Relaxed structures: amorphous Zn55Ga26Sn19 oxide

A learned potential made each cell by melting and quenching, and DFT then relaxed it at 0 K.

A cell of the glass, with its volume free (Ga12O58Sn8Zn24), relaxed in r2SCAN+rVV10:
102
Lattice="10.6392 0 0 0 10.6392 0 0 0 10.6392" pbc="T T T"
O 8.056 1.845 0.014
Zn 5.364 5.812 0.033
Ga 2.138 5.365 0.302
Ga 3.383 8.538 0.257
O 3.808 4.483 0.364
O 0.332 0.984 0.464
O 9.455 9.41 0.541
Zn 4.693 0.522 0.619
O 5.232 7.696 0.6
O 2.643 6.971 1.044
O 6.485 10.171 0.957
O 0.827 4.354 1.113
O 3.502 1.963 1.235
Zn 9.078 7.707 1.518
Zn 7.298 1.286 1.709
O 3.914 9.625 1.779
Ga 4.542 3.454 1.937
O 8.704 4.698 1.926
Sn 10.376 10.51 2.068
O 7.362 7.319 2.244
O 5.457 5.14 2.287
Sn 5.891 8.753 2.339
O 1.2 9.044 2.284
O 5.992 2.43 2.489
Zn 3.832 6.282 2.509
Ga 10.435 4.918 2.562
O 10.404 6.759 2.658
O 8.89 1.106 2.803
Zn 2.506 2.045 2.931
Sn 7.26 5.48 3.11
Ga 2.664 10.022 3.101
O 3.157 3.84 3.204
O 1.132 0.762 3.26
O 9.184 9.219 3.355
O 4.889 7.514 3.618
Ga 1.111 7.698 3.607
O 6.388 9.99 3.848
O 2.398 6.348 3.96
O 0.364 4.119 4.098
O 3.444 0.697 4.188
Zn 6.335 2.663 4.387
Sn 8.28 0.099 4.483
O 7.625 4.056 4.496
O 2.518 8.899 4.609
Ga 9.081 7.931 4.711
O 8.09 6.44 4.764
Sn 2.279 4.46 4.894
Zn 5.141 0.512 5.092
Zn 10.455 2.58 5.185
O 0.174 7.857 5.21
Sn 3.799 7.507 5.315
Zn 1.651 0.503 5.376
O 10.088 0.678 5.442
O 7.047 1.185 5.568
O 4.816 2.758 5.552
O 1.836 2.586 5.707
O 3.976 5.529 5.893
Ga 8.355 4.98 6.035
O 8.433 9.212 5.959
O 5.399 8.054 6.501
O 9.45 3.463 6.623
O 1.437 5.232 6.619
Zn 3.391 2.117 6.787
Zn 0.746 7.309 6.929
O 4.361 0.351 6.987
Zn 5.66 3.655 6.985
O 6.797 5.164 7.038
Zn 6.874 9.218 7.048
Zn 10.065 10.039 6.973
O 2.717 7.632 7.148
O 9.483 6.048 7.24
O 1.562 10.46 7.348
Ga 5.954 6.643 7.619
Sn 3.099 5.549 7.814
Zn 3.329 9.465 7.811
O 3.875 3.664 8.023
Zn 0.12 4.641 7.965
Zn 5.79 0.937 8.13
Ga 8.94 2.44 8.104
O 7.083 2.545 8.083
O 10.264 8.459 8.218
O 9.767 0.773 8.491
Ga 8.927 7.185 8.566
O 7.166 7.637 8.614
O 7.066 10.233 8.666
O 4.627 6.324 8.838
O 1.749 2.265 9.226
O 1.612 5.58 9.193
Sn 1.07 0.411 9.255
O 9.724 3.682 9.344
O 4.244 9.578 9.568
O 5.196 1.828 9.833
Zn 3.493 2.824 9.861
Ga 6.724 2.874 9.922
Zn 6.116 8.948 9.88
Zn 8.452 0.044 9.992
O 1.734 9.286 10.072
Zn 0.204 8.203 10.189
O 6.841 4.646 10.272
O 9.496 6.731 10.305
Zn 0.349 2.853 10.637
Zn 8.736 4.899 10.607

A cell of the glass, with its volume free (Ga10O54Sn8Zn23), relaxed in r2SCAN+rVV10:
95
Lattice="10.4619 0 0 0 10.4619 0 0 0 10.4619" pbc="T T T"
O 0.261 2.124 0.118
O 6.53 4.325 0.116
Zn 5.691 7.675 0.139
O 3.094 0.746 0.35
O 0.736 9.182 0.314
O 8.51 9.742 0.307
O 5.654 1.387 0.354
O 3.615 3.395 0.539
O 4.707 6.189 0.91
Zn 9.549 0.824 0.974
Ga 1.008 6.429 1.049
Sn 2.555 9.287 1.005
Ga 9.854 3.642 1.189
O 8.389 2.308 1.35
O 0.949 4.676 1.522
O 7.185 7.58 1.544
Zn 6.855 5.521 1.675
Sn 4.301 1.998 1.846
O 2.367 7.43 1.935
Sn 8.965 8.672 1.922
O 8.555 4.751 2.065
O 10.18 7.171 2.254
Ga 3.968 6.631 2.564
O 9.911 10.361 2.675
O 2.574 2.285 2.821
Zn 7.535 3.092 2.924
O 5.552 3.263 2.945
O 2.254 9.939 2.869
O 4.734 8.315 3.054
O 4.833 0.61 3.195
O 0.006 2.785 3.153
Zn 1.795 4.076 3.243
O 5.998 5.958 3.408
Ga 6.464 7.757 3.367
O 3.397 5.202 3.537
Zn 9.506 5.528 3.464
Sn 1.15 1.084 3.594
O 8 8.672 3.762
Zn 1.221 7.691 4.102
Ga 3.758 9.686 4.109
Ga 4.968 4.523 4.293
O 0.721 5.738 4.327
O 7.535 1.615 4.356
Zn 8.679 10.456 4.409
O 8.244 4.355 4.634
Ga 5.744 1.337 4.673
Zn 9.351 2.678 4.824
O 2.864 8.251 5.01
O 10.267 0.998 5.128
O 10.439 8.713 5.236
O 2.472 0.493 5.251
O 1.969 3.427 5.438
O 5.187 10.157 5.485
O 4.931 2.77 5.598
O 4.871 5.438 5.934
Zn 3.563 6.823 6.05
Sn 0.839 4.868 6.129
O 7.039 7.495 6.183
Zn 3.073 2.087 6.277
Sn 8.953 8.053 6.321
O 7.956 9.92 6.304
Ga 8.267 4.786 6.394
Zn 0.749 10.303 6.362
O 9.566 6.122 6.575
O 9.77 3.582 6.738
Ga 6.153 9.144 6.707
Zn 3.324 9.571 6.915
O 1.956 6.172 7.103
Zn 5.191 3.905 7.166
O 4.639 8.112 7.29
Zn 5.852 6.489 7.545
O 6.969 4.731 7.624
Zn 8.169 0.662 7.731
O 3.813 0.902 7.842
O 1.642 9.265 7.778
O 10.215 0.869 7.973
O 9.518 8.39 8.242
Zn 0.953 7.525 8.251
O 1.574 3.339 8.481
O 6.436 9.969 8.489
O 4.303 4.901 8.596
O 8.049 2.26 8.657
Sn 10.053 2.801 8.672
Zn 2.361 5.099 8.798
Zn 0.308 9.946 9.129
O 6.896 7.009 9.222
Zn 7.884 8.673 9.308
Zn 7.834 5.263 9.385
Sn 4.739 0.251 9.46
O 9.477 4.404 9.806
O 1.477 6.504 9.767
Zn 2.151 2.429 10.168
Zn 7.177 2.468 10.338
Ga 4.745 4.655 10.35
O 4.276 8.958 10.388

A cell of the glass, with its volume free (Ga12O58Sn8Zn24), relaxed in r2SCAN+rVV10:
102
Lattice="10.7743 0 0 0 10.7743 0 0 0 10.7743" pbc="T T T"
O 9.255 1.475 0.102
Zn 6.182 7.081 0.125
Zn 9.475 8.599 0.132
Zn 4.757 9.555 0.168
Zn 6.689 3.912 0.3
O 10.218 6.791 0.444
O 2.742 9.251 0.47
Zn 9.926 3.166 0.752
O 8.422 4.394 0.832
O 2.648 6.237 0.769
Ga 3.884 4.904 1.19
O 6.154 10.681 1.191
Zn 10.258 0.357 1.322
Sn 4.895 1.456 1.455
Zn 1.147 5.267 1.564
Ga 9.012 5.956 1.606
O 5.471 8.175 1.625
O 5.14 3.423 1.709
O 8.98 9.648 1.719
O 2.469 3.874 1.891
Ga 2.38 9.81 2.132
Zn 7.144 9.138 2.2
O 10.771 2.181 2.326
O 3.206 0.744 2.41
O 7.942 7.159 2.411
O 0.724 10.355 2.616
Zn 1.904 2.338 2.705
O 10.256 5.091 2.791
O 4.525 5.566 2.871
Ga 4.602 7.393 3.009
Zn 10.004 8.986 3.208
O 8.434 1.598 3.334
O 3.221 8.617 3.318
Zn 8.898 3.559 3.541
Ga 5.431 3.922 3.505
O 5.288 1.732 3.625
O 7.211 4.405 3.61
O 0.558 7.75 3.73
Zn 7.305 6.247 3.992
Sn 10.409 1.246 4.134
O 6.656 9.934 4.073
Ga 6.956 1.006 4.246
Zn 3.543 0.853 4.394
Zn 0.012 6.061 4.386
O 5.597 7.192 4.634
O 1.617 1.695 4.653
O 9.773 10.26 4.698
Sn 2.023 8.479 4.96
O 9.937 2.94 5.162
O 5 4.122 5.301
O 8.269 7.381 5.299
O 2.484 6.552 5.372
Zn 4.24 5.844 5.632
Sn 6.648 8.67 5.626
O 2.932 10.223 5.559
O 6.892 1.815 5.915
O 10.458 5.592 6.206
Ga 6.386 3.529 6.392
O 7.926 4.602 6.475
O 0.764 8.355 6.482
Zn 9.876 9.554 6.457
Zn 1.517 1.591 6.681
O 4.898 8.885 6.664
O 7.816 9.779 6.805
Sn 9.77 3.676 7.038
Zn 1.412 6.407 7.007
Sn 8.684 6.446 7.061
Ga 3.82 10.356 7.304
O 0.156 0.25 7.356
Zn 7.318 0.825 7.531
O 3.25 1.399 7.52
O 4.096 6.119 7.585
O 6.862 7.381 7.639
O 0.914 3.317 7.654
Ga 5 7.634 8.008
O 9.482 8.05 8.033
O 8.92 2.177 8.052
O 5.67 3.446 8.08
O 5.487 0.265 8.193
Zn 0.828 8.864 8.392
O 9.399 5.203 8.545
O 2.717 9.465 8.523
Ga 7.858 8.857 8.591
Zn 4.589 4.882 8.916
O 1.306 6.811 8.903
Sn 4.649 1.923 8.966
Sn 10.048 0.795 9.081
O 8.172 10.628 9.155
Ga 1.592 3.192 9.413
O 3.391 3.48 9.638
Ga 10.684 5.867 9.688
O 4.732 7.99 9.756
O 1.04 1.507 9.911
O 10.768 9.801 9.989
Zn 2.166 10.693 9.976
Zn 2.764 7.551 10.168
O 7.646 8.144 10.288
O 3.909 0.796 10.543
O 6.133 2.16 10.49
O 0.496 4.269 10.513
Zn 7.455 0.708 10.746
O 5.369 5.329 10.682

A cell of the glass, with its volume free (Ga10O56Sn9Zn23), relaxed in r2SCAN+rVV10:
98
Lattice="10.6813 0 0 0 10.6813 0 0 0 10.6813" pbc="T T T"
Zn 0.361 3.724 0.195
O 10.617 0.577 0.445
Zn 4.669 8.342 0.357
O 4.452 6.329 0.568
Ga 10.581 6.972 0.571
O 1.883 2.604 0.725
Zn 8.065 4.598 0.737
O 8.2 0.284 1.032
Ga 1.744 0.671 0.968
O 9.919 5.265 0.961
Ga 6.437 10.393 1.018
Zn 5.333 2.636 1.098
O 9.297 8.164 1.142
O 6.708 8.486 1.229
O 1.449 6.719 1.573
O 1.116 9.515 1.687
O 3.926 9.116 2.012
Sn 9.823 10.095 1.97
O 5.638 0.975 2.055
O 6.989 5.725 2.095
Zn 4.955 5.79 2.319
O 4.45 3.804 2.421
Zn 2.519 3.052 2.634
O 2.517 1.026 2.702
Sn 7.901 7.443 2.651
Sn 2.329 8.182 2.699
Zn 0.002 5.284 2.9
Zn 4.387 0.081 3.175
O 10.462 0.77 3.321
O 8.686 9.285 3.434
O 9.505 6.622 3.538
O 3.435 6.659 3.507
O 1.138 3.943 3.574
Ga 5.149 3.492 4.117
O 6.702 7.916 4.18
O 1.133 8.829 4.232
Sn 1.506 0.181 4.283
O 6.845 3.081 4.609
Zn 9.558 1.838 4.654
O 3.328 10.171 4.708
O 3.962 2.297 4.862
O 9.541 3.673 5.044
Zn 10.401 7.623 4.969
O 5.937 10.43 4.962
O 4.76 5.006 5.205
O 0.953 6.143 5.23
Zn 5.926 6.528 5.179
Sn 7.708 9.382 5.247
Ga 0.577 4.275 5.419
Sn 3.002 6.166 5.445
O 8.431 0.572 5.731
Zn 6.612 1.478 5.661
O 0.694 1.188 5.787
Zn 7.872 4.296 5.809
Ga 4.572 9.586 5.919
O 4.455 7.68 5.982
O 2.403 4.268 6.169
O 7.53 6.15 6.171
O 9.414 8.661 6.31
Sn 3.868 3.008 6.73
Zn 10.075 0.008 6.848
O 6.808 8.911 7.052
O 5.449 1.782 7.21
O 0.2 4.062 7.401
O 2.627 6.676 7.386
Zn 0.953 2.125 7.55
Ga 7.155 7.108 7.645
O 7.547 3.813 7.731
O 4.083 9.677 7.697
O 0.637 9.515 7.907
Zn 1.537 5.285 8.03
Ga 4.02 7.781 7.988
O 2.734 2.04 8.076
O 9.943 1.497 8.19
Zn 9.295 3.507 8.309
O 4.592 4.166 8.322
Ga 9.819 8.416 8.296
Zn 6.764 10.156 8.512
O 5.603 6.993 8.65
Sn 6.167 2.859 8.813
O 8.508 7.134 8.901
Zn 4.069 0.366 9.145
O 7.237 1.232 9.224
O 8.729 9.739 9.212
Ga 1.673 9.127 9.383
O 0.393 7.677 9.64
O 3.124 7.978 9.687
Zn 2.986 3.095 9.782
Zn 5.311 5.453 9.765
O 1.819 4.74 9.853
Sn 9.086 1.031 9.958
O 4.646 2.056 10.052
O 5.574 9.907 10.096
O 2.453 10.617 10.127
O 9.27 3.091 10.315
Zn 7.889 8.31 10.359
O 6.436 3.988 10.563
Zn 2.618 6.278 10.664

A cell of the glass, with its volume free (Ga12O58Sn8Zn24), relaxed in r2SCAN+rVV10:
102
Lattice="10.8576 0 0 0 10.8576 0 0 0 10.8576" pbc="T T T"
Sn 8.176 4.376 0.022
O 7.785 2.244 0.076
O 10.563 0.146 0.461
Zn 9.989 7.216 0.458
Zn 9.712 1.881 0.645
Zn 0.962 4.479 0.717
Sn 2.714 7.155 0.76
O 7.805 10.203 0.755
Zn 6.493 0.945 0.899
O 9.963 3.773 0.979
O 3.39 5.215 1.008
O 0.829 6.42 0.992
Zn 4.581 9.543 0.987
O 4.893 2.718 1.052
O 2.526 9.181 1.113
Ga 3.254 1.903 1.283
O 1.79 2.965 1.725
O 7.708 4.304 2.072
O 9.534 8.167 2.125
Sn 7.603 8.893 2.255
Zn 10.116 10.477 2.349
O 6.524 7.257 2.391
Zn 6.103 3.201 2.533
O 3.545 0.654 2.567
O 5.732 9.726 2.55
O 9.448 1.59 2.692
Ga 3.723 5.383 2.847
O 3.484 7.209 2.761
Ga 9.275 3.494 2.869
O 6.48 1.343 2.95
Zn 2.512 9.875 3.038
Zn 7.097 5.735 3.316
Ga 1.471 3.211 3.517
O 5.335 4.721 3.5
O 0.662 9.79 3.48
O 10.788 4.265 3.572
O 8.539 9.996 3.612
Zn 10.636 8.008 3.694
Zn 5.057 8.092 3.696
Ga 5.018 0.37 3.786
O 2.768 4.433 4.141
Sn 8.134 0.986 4.273
O 8.055 3.058 4.387
O 3.971 9.717 4.365
O 1.434 1.891 4.705
Zn 0.467 0.21 4.952
O 7.952 5.829 5.015
Zn 4.396 3.835 5.051
O 0.377 7.024 5.129
O 4.536 1.817 5.16
Zn 0.249 5.119 5.255
O 6.547 0.308 5.485
O 5.87 7.942 5.492
O 9.609 0.682 5.583
Zn 2.772 1.5 5.987
Sn 7.968 4.083 6.129
Zn 3.452 9.239 6.074
O 1.963 10.532 6.166
Ga 7.153 6.937 6.349
O 5.747 3.87 6.441
O 9.953 4.029 6.441
Ga 5.921 1.86 6.535
Zn 6.426 9.562 6.616
Ga 0.972 7.263 6.885
O 2.795 7.73 7.025
O 7.766 2.298 7.073
O 1.35 5.295 7.074
O 7.925 8.405 7.204
O 0.111 8.955 7.326
Zn 9.431 1.052 7.413
O 7.451 5.475 7.535
O 4.734 9.712 7.765
Ga 1.206 10.351 7.825
O 2.916 1.628 7.877
O 10.292 6.634 8.05
Sn 10.518 4.693 8.232
Ga 5.722 4.956 8.188
Ga 9.451 8.269 8.176
O 5.636 1.54 8.324
O 5.472 6.855 8.378
O 0.236 0.922 8.467
Zn 2.551 5.182 8.591
Sn 3.889 8.05 8.732
O 8.397 0.142 8.803
O 4.127 4.23 8.8
Sn 4.089 0.498 9.036
Zn 7.42 1.836 9.059
Zn 1.533 2.23 9.113
O 2.51 9.819 9.135
O 9.068 3.763 9.175
O 1.103 4.06 9.556
O 2.477 6.895 9.602
O 9.796 8.638 9.938
O 6.326 4.769 10.093
Zn 6.383 6.83 10.327
Ga 9.095 10.269 10.298
O 2.611 1.254 10.517
O 5.13 0.068 10.663
Zn 4.549 4.14 10.679
O 4.693 7.893 10.73
O 8.273 6.399 10.805
Zn 1.536 10.427 10.823

A cell of the glass, with its volume free (Ga12O58Sn8Zn24), relaxed in r2SCAN+rVV10:
102
Lattice="10.7039 0 0 0 10.7039 0 0 0 10.7039" pbc="T T T"
Ga 1.474 1.129 0.009
O 9.082 7.962 0.315
O 3.349 1.427 0.416
O 7.844 2.746 0.371
O 8.873 0.421 0.496
Zn 10.036 9.584 0.643
O 2.361 4.52 0.704
O 5.365 4.369 0.78
O 1.486 7.768 0.765
Zn 4.181 10.506 0.975
Zn 1.254 5.927 1.38
Sn 8.301 6.578 1.529
O 6.447 7.55 1.487
O 0.98 1.843 1.619
O 10.036 5.272 1.597
Zn 2.684 2.91 1.678
O 5.791 0.378 1.856
Sn 7.713 1.442 1.878
Zn 6.593 9.312 2.238
Ga 1.518 8.612 2.376
O 3.152 9.536 2.455
Zn 5.87 4.241 2.584
O 0.058 9.833 2.649
O 7.635 5.26 2.895
O 9.301 2.267 2.997
O 7.897 10.493 3.103
Ga 0.152 1.14 3.152
Zn 9.499 4.214 3.25
O 1.597 6.92 3.203
O 8.343 7.776 3.244
O 6.652 2.517 3.288
O 3.78 2.854 3.269
Zn 5.076 1.422 3.544
O 0.941 4.156 3.66
O 5.295 5.673 3.889
Ga 6.709 6.938 3.856
O 5.737 8.696 4.1
Ga 3.93 9.329 4.089
Sn 9.219 9.419 4.146
O 1.444 1.323 4.464
Sn 2.336 3.069 4.627
Zn 8.173 1.777 4.752
Sn 0.907 5.91 4.76
O 9.757 0.518 4.886
Zn 3.926 6.448 4.921
O 4.462 0.168 4.971
O 9.693 5.342 4.959
O 10.425 8.127 5.015
Zn 6.514 4.649 5.321
O 3.109 8.201 5.264
O 2.764 4.939 5.368
O 7.113 6.518 5.641
Ga 6.209 9.883 5.633
O 7.899 3.374 5.817
O 7.967 9.128 5.827
O 6.871 0.882 5.975
Zn 9.017 7.124 6.036
Zn 1.225 8.651 6.118
Zn 0.216 1.119 6.344
O 5.293 3.56 6.334
O 2.798 2.592 6.536
Ga 9.296 4.301 6.52
O 1.136 6.719 6.527
Zn 3.266 0.688 6.612
O 0.016 3.14 6.758
O 1.574 10.419 6.824
O 4.463 6.28 6.963
Ga 6.278 2.2 7.125
O 5.334 9.073 7.148
Sn 3.689 4.393 7.233
Zn 6.248 7.071 7.27
Zn 3.599 8.032 7.287
O 8.883 5.787 7.53
Zn 8.579 9.906 7.532
O 4.795 1.045 7.979
O 9.824 0.653 8.089
O 9.827 8.474 8.094
Ga 0.886 3.223 8.391
O 2.041 4.673 8.367
Zn 1.246 6.463 8.425
O 7.301 2.803 8.537
O 2.131 8.241 8.459
Zn 0.674 9.774 8.525
Ga 5.582 10.162 8.694
O 7.005 7.58 8.916
O 7.323 10.652 8.865
O 1.856 1.817 9.026
O 4.514 3.869 9.057
Sn 8.943 7.022 9.169
Zn 3.811 2.068 9.344
Sn 8.6 1.521 9.486
O 10.157 3.03 9.652
O 10.608 5.929 9.688
O 4.086 6.688 10.014
Zn 6.604 3.922 10.068
O 4.642 9.398 10.112
Zn 2.868 8.211 10.242
O 8.056 5.451 10.432
Zn 5.737 7.57 10.399
O 0.919 10.149 10.398
Ga 3.907 4.965 10.533
Ga 9.729 4.524 10.595
